Relaxed structures: P42/mnm MnF2(110) on P3221 SiO2(10-11)

3 cells of MnF2(110) on 2 of SiO2(10-11), with [1-11] along [2-1-1-3]; the film is strained by +3.3% and −4.3% in the plane and +0.6% along its normal. The learned potential PET-MAD placed the film on the substrate, for up to three pairs of terminations. DFT then relaxed up to 6 Å on each side of the interface, with the rest of the substrate held and the rest of the film rigid, and the same atoms of each slab alone.

The interface (72 F, 36 Mn, 72 O and 36 Si atoms), relaxed in r2SCAN+rVV10:
216
Lattice="2.437 6.8404 0 -9.748 0 0 0 0 53.76" pbc="T T F"
O -6.531 0.142 7.167
O -1.657 0.142 7.167
O -6.568 5.485 7.314
O -1.694 5.485 7.314
Si -2.732 6.693 7.778
Si 2.142 6.693 7.778
O -8.046 3.316 7.899
O -3.172 3.316 7.899
Si -6.868 4.304 8.357
Si -1.994 4.304 8.357
O -9.238 1.047 8.512
O -4.364 1.047 8.512
Si -4.204 2.579 8.905
Si 0.67 2.579 8.905
O -5.615 3.442 8.922
O -0.741 3.442 8.922
O -7.765 5.482 9.356
O -2.891 5.482 9.356
O -8.293 2.608 10.354
O -3.419 2.608 10.354
O -6.335 0.697 10.725
O -1.461 0.697 10.725
Si -3.702 5.924 10.746
Si 1.172 5.924 10.746
O -5.158 5.261 10.947
O -0.284 5.261 10.947
Si -7.229 1.904 11.364
Si -2.355 1.904 11.364
O -6.204 3.045 11.943
O -1.33 3.045 11.943
O -7.618 5.372 11.922
O -2.744 5.372 11.922
Si -6.179 4.657 12.07
Si -1.305 4.657 12.07
O -8.073 1.264 12.58
O -3.199 1.264 12.58
O -5.636 5.041 13.538
O -0.762 5.041 13.538
Si -8.616 1.648 14.048
Si -3.742 1.648 14.048
O -5.219 1.033 14.243
O -0.345 1.033 14.243
O -3.767 3.26 14.175
O 1.107 3.26 14.175
Si -4.701 4.455 14.72
Si 0.173 4.455 14.72
O -7.656 1.036 15.196
O -2.782 1.036 15.196
O -3.767 5.65 15.265
O 1.107 5.65 15.265
Si -6.179 0.421 15.391
Si -1.305 0.421 15.391
O -5.636 3.869 15.901
O -0.762 3.869 15.901
O -5.636 0.805 16.86
O -0.762 0.805 16.86
Si -6.179 4.253 17.37
Si -1.305 4.253 17.37
O -6.204 5.864 17.496
O -1.33 5.864 17.496
O -7.656 3.638 17.565
O -2.782 3.638 17.565
Si -9.575 0.219 18.041
Si -4.701 0.219 18.041
O -5.219 3.641 18.518
O -0.345 3.641 18.518
O -8.641 1.414 18.586
O -3.767 1.414 18.586
Si -8.616 3.026 18.713
Si -3.742 3.026 18.713
O -3.199 6.474 19.223
O 1.675 6.474 19.223
O -8.073 3.41 20.181
O -3.199 3.41 20.181
Si 1.135 6.698 20.738
Si -3.695 6.771 20.721
O -5.109 5.994 20.752
O -1.596 1.432 20.924
O -6.342 1.525 20.991
O -0.186 5.825 21.067
Si -2.505 2.658 21.425
Si -7.215 2.824 21.425
O -2.652 6.165 21.808
O -7.493 6.283 21.821
O -6.243 3.986 22.016
Si -6.049 5.601 21.998
O -1.565 3.773 22.091
Si -1.287 5.36 22.17
O -3.655 2.075 22.414
O -8.276 2.392 22.566
O -5.299 6.249 23.271
O -0.802 5.59 23.699
Si -4.286 1.977 23.897
O -5.572 1 23.971
Si -8.752 2.528 24.104
O -0.596 2.221 24.216
Si -6.948 0.234 24.415
O -4.648 3.476 24.413
O 1.193 4.03 24.643
O 1.33 6.594 24.797
O -3.115 1.443 24.884
Si 0.268 5.351 24.937
O -7.903 1.434 24.962
Si -1.531 1.258 25.079
O -4.159 5.917 25.491
Si -4.263 4.315 25.734
F -2.74 3.919 26.127
O -0.321 5.359 26.415
F -1.328 1.696 26.623
O -5.11 3.939 27.019
F -6.666 6.592 27.054
F -8.453 2.498 27.865
F -6.097 0.279 27.982
F -4.025 1.74 27.994
Mn -1.477 6.549 28.032
Mn -6.258 2.452 28.134
Mn 0.802 4.554 28.111
Mn -5.275 5.687 28.222
Mn -0.151 1.013 28.398
Mn -2.841 3.259 28.435
F -1.391 4.588 28.594
F 0.617 6.583 28.602
F -6.945 4.407 28.732
F -1.433 2.192 29.52
F -4.029 4.52 29.529
F -8.523 0.151 29.656
F -6.315 2.199 30.189
F -1.631 6.733 30.194
F 0.708 4.289 30.258
F -1.197 0.117 31.531
F -3.612 2.397 31.453
Mn -7.619 3.341 31.524
Mn -0.324 5.625 31.514
Mn -5.167 1.046 31.581
Mn -1.47 2.203 31.625
F -1.846 4.256 31.649
Mn -3.957 4.467 31.629
F -6.083 4.674 31.615
F 0.634 1.962 31.694
F -4.239 6.52 31.693
Mn -6.373 6.734 31.662
F -6.372 2.203 32.934
F 0.939 4.483 32.934
F -1.498 6.763 32.934
F -1.498 2.203 33.676
F -3.935 4.483 33.676
F -6.372 6.763 33.676
F -6.109 0.169 35.025
Mn -0.28 1.063 35.025
F -4.198 1.957 35.025
Mn -6.372 2.203 35.025
F -8.546 2.449 35.025
Mn -2.716 3.343 35.025
F -6.635 4.237 35.025
Mn 0.939 4.483 35.025
F -1.235 4.729 35.025
Mn -5.154 5.623 35.025
F 0.676 6.517 35.025
Mn -1.498 6.763 35.025
F -1.498 2.203 36.373
F -3.935 4.483 36.373
F -6.372 6.763 36.373
F -6.372 2.203 37.115
F 0.939 4.483 37.115
F -1.498 6.763 37.115
F -1.235 0.169 38.464
Mn -5.154 1.063 38.464
F 0.676 1.957 38.464
Mn -1.498 2.203 38.464
F -3.672 2.449 38.464
Mn -7.59 3.343 38.464
F -1.761 4.237 38.464
Mn -3.935 4.483 38.464
F -6.109 4.729 38.464
Mn -0.279 5.623 38.464
F -4.198 6.517 38.464
Mn -6.372 6.763 38.464
F -6.372 2.203 39.812
F 0.939 4.483 39.812
F -1.498 6.763 39.812
F -1.498 2.203 40.554
F -3.935 4.483 40.554
F -6.372 6.763 40.554
F -6.109 0.169 41.903
Mn -0.28 1.063 41.903
F -4.198 1.957 41.903
Mn -6.372 2.203 41.903
F -8.546 2.449 41.903
Mn -2.716 3.343 41.903
F -6.635 4.237 41.903
Mn 0.939 4.483 41.903
F -1.235 4.729 41.903
Mn -5.154 5.623 41.903
F 0.676 6.517 41.903
Mn -1.498 6.763 41.903
F -1.498 2.203 43.251
F -3.935 4.483 43.251
F -6.372 6.763 43.251
F -6.372 2.203 43.993
F 0.939 4.483 43.993
F -1.498 6.763 43.993
F -1.235 0.169 45.342
Mn -5.154 1.063 45.342
F 0.676 1.957 45.342
Mn -1.498 2.203 45.342
F -3.672 2.449 45.342
Mn -7.59 3.343 45.342
F -1.761 4.237 45.342
Mn -3.935 4.483 45.342
F -6.109 4.729 45.342
Mn -0.279 5.623 45.342
F -4.198 6.517 45.342
Mn -6.372 6.763 45.342
F -6.372 2.203 46.69
F 0.939 4.483 46.69
F -1.498 6.763 46.69

The strained slab of P42/mnm MnF2(110) alone (72 F and 36 Mn atoms), relaxed in r2SCAN+rVV10:
108
Lattice="2.437 6.8404 0 -9.748 0 0 0 0 33.6" pbc="T T F"
F -1.354 1.579 6.942
F -3.79 3.859 6.941
F -6.23 6.136 6.942
Mn -0.137 0.437 8.09
Mn -2.573 2.717 8.09
Mn -5.01 4.997 8.09
F -4.137 1.311 8.154
F -8.322 1.845 8.153
F -6.574 3.59 8.153
F -1.011 4.125 8.153
F 0.737 5.87 8.154
F -3.449 6.405 8.153
Mn -6.23 1.577 8.307
Mn 1.081 3.857 8.307
Mn -1.356 6.138 8.307
F -1.355 1.576 9.564
F -3.791 3.858 9.565
F -6.229 6.136 9.564
F -6.228 1.577 10.327
F 1.082 3.857 10.327
F -1.356 6.136 10.327
Mn -1.354 1.576 11.619
Mn -3.791 3.857 11.619
Mn -6.228 6.137 11.619
Mn -5.01 0.437 11.69
F -8.967 1.369 11.661
F -3.489 1.785 11.663
Mn -7.447 2.718 11.691
F -1.656 3.648 11.659
F -5.927 4.066 11.662
Mn -0.137 4.997 11.69
F -4.093 5.929 11.659
F 1.384 6.344 11.664
F -6.229 1.577 12.99
F 1.082 3.857 12.99
F -1.355 6.137 12.99
F -1.355 1.577 13.732
F -3.792 3.857 13.732
F -6.229 6.137 13.732
Mn -0.137 0.437 15.081
F -4.055 1.331 15.081
Mn -6.229 1.577 15.081
F -8.403 1.823 15.081
Mn -2.573 2.717 15.081
F -6.492 3.611 15.081
Mn 1.082 3.857 15.081
F -1.092 4.103 15.081
Mn -5.011 4.997 15.081
F 0.819 5.891 15.081
Mn -1.355 6.137 15.081
F -3.529 6.383 15.081
F -1.355 1.577 16.429
F -3.792 3.857 16.429
F -6.229 6.137 16.429
F -6.229 1.577 17.171
F 1.082 3.857 17.171
F -1.355 6.137 17.171
Mn -5.01 0.437 18.52
F -8.929 1.331 18.52
Mn -1.355 1.577 18.52
F -3.529 1.823 18.52
Mn -7.447 2.717 18.52
F -1.618 3.611 18.52
Mn -3.792 3.857 18.52
F -5.966 4.103 18.52
Mn -0.137 4.997 18.52
F -4.055 5.891 18.52
Mn -6.229 6.137 18.52
F 1.345 6.383 18.52
F -6.229 1.577 19.868
F 1.082 3.857 19.868
F -1.355 6.137 19.868
F -1.355 1.577 20.61
F -3.792 3.857 20.61
F -6.229 6.137 20.61
Mn -0.137 0.437 21.958
F -4.055 1.331 21.958
Mn -6.229 1.577 21.958
F -8.403 1.823 21.958
Mn -2.573 2.717 21.958
F -6.492 3.611 21.958
Mn 1.082 3.857 21.958
F -1.092 4.103 21.958
Mn -5.011 4.997 21.958
F 0.819 5.891 21.958
Mn -1.355 6.137 21.958
F -3.529 6.383 21.958
F -1.355 1.577 23.307
F -3.792 3.857 23.307
F -6.229 6.137 23.307
F -6.229 1.577 24.049
F 1.082 3.857 24.049
F -1.355 6.137 24.049
Mn -5.01 0.437 25.397
F -8.929 1.331 25.397
Mn -1.355 1.577 25.397
F -3.529 1.823 25.397
Mn -7.447 2.717 25.397
F -1.618 3.611 25.397
Mn -3.792 3.857 25.397
F -5.966 4.103 25.397
Mn -0.137 4.997 25.397
F -4.055 5.891 25.397
Mn -6.229 6.137 25.397
F 1.345 6.383 25.397
F -6.229 1.577 26.746
F 1.082 3.857 26.746
F -1.355 6.137 26.746
